Relaxed crystal structures

PdSe4S2I2 (P-1), relaxed in optB86b-vdW:
{"group": "P-1", "cell": {"a": 4.376, "b": 7.635, "c": 8.48, "alpha": 117.69, "beta": 87.27, "gamma": 97.81}, "sites": [["Pd", "1a", 0, 0, 0], ["Se", "2i", 0.1551, 0.2879, 0.5084], ["Se", "2i", 0.172, -0.0075, 0.7205], ["S", "2i", 0.0562, 0.7439, 0.2594], ["I", "2i", 0.4234, 0.3173, 0.1417]]}

Pd2SeI2 (I41/amd), relaxed in optB86b-vdW:
{"group": "I4_1/amd", "origin": 2, "cell": {"a": 7.507, "c": 12.211}, "sites": [["Pd", "8c", 0, 0, 0], ["Se", "4a", 0, 0.75, 0.125], ["I", "8e", 0, 0.25, 0.1522]]}

PdSeI (P42/mmc), relaxed in optB86b-vdW:
{"group": "P4_2/mmc", "cell": {"a": 7.731, "c": 5.331}, "sites": [["Pd", "4j", 0.2427, 0, 0], ["Se", "4l", 0.2112, 0, 0.5], ["I", "4k", 0.2388, 0.5, 0.5]]}

PdSeI (P42/mmc), relaxed in r2SCAN+rVV10:
{"group": "P4_2/mmc", "cell": {"a": 7.704, "c": 5.35}, "sites": [["Pd", "4j", 0.2409, 0, 0], ["Se", "4l", 0.2109, 0, 0.5], ["I", "4k", 0.2374, 0.5, 0.5]]}

PdSe2I6 (P-1), relaxed in optB86b-vdW:
{"group": "P-1", "cell": {"a": 4.509, "b": 7.62, "c": 10.357, "alpha": 113.66, "beta": 99.31, "gamma": 93.54}, "sites": [["Pd", "1a", 0, 0, 0], ["Se", "2i", 0.3069, 0.26, 0.2219], ["I", "2i", -0.0305, 0.4393, 0.794], ["I", "2i", 0.1695, 0.2538, 0.4535], ["I", "2i", 0.355, 0.1532, 0.8823]]}

PdSeI2 (P-1), relaxed in optB86b-vdW:
{"group": "P-1", "cell": {"a": 4.154, "b": 6.932, "c": 8.998, "alpha": 113.62, "beta": 93.68, "gamma": 96.76}, "sites": [["Pd", "2i", 0.2523, 0.2367, 0.4958], ["Se", "2i", 0.1637, 0.8467, 0.3464], ["I", "2i", 0.2022, 0.2241, 0.9297], ["I", "2i", 0.3519, 0.6574, 0.6958]]}

PdSe6I2 (P-1), relaxed in optB86b-vdW:
{"group": "P-1", "cell": {"a": 4.421, "b": 7.694, "c": 8.239, "alpha": 65.87, "beta": 88.67, "gamma": 80.78}, "sites": [["Pd", "1a", 0, 0, 0], ["Se", "2i", 0.0844, 0.5213, 0.7563], ["Se", "2i", 0.1509, 0.729, 0.2867], ["Se", "2i", 0.1733, 0.2104, 0.4936], ["I", "2i", 0.4274, 0.8125, 0.8723]]}

PdSe2I (Pmma), relaxed in optB86b-vdW:
{"group": "Pmma", "cell": {"a": 10.862, "b": 3.842, "c": 4.709}, "sites": [["Pd", "2a", 0, 0, 0], ["Se", "4j", 0.0737, 0.5, 0.3088], ["I", "2e", 0.25, 0, 0.8166]]}
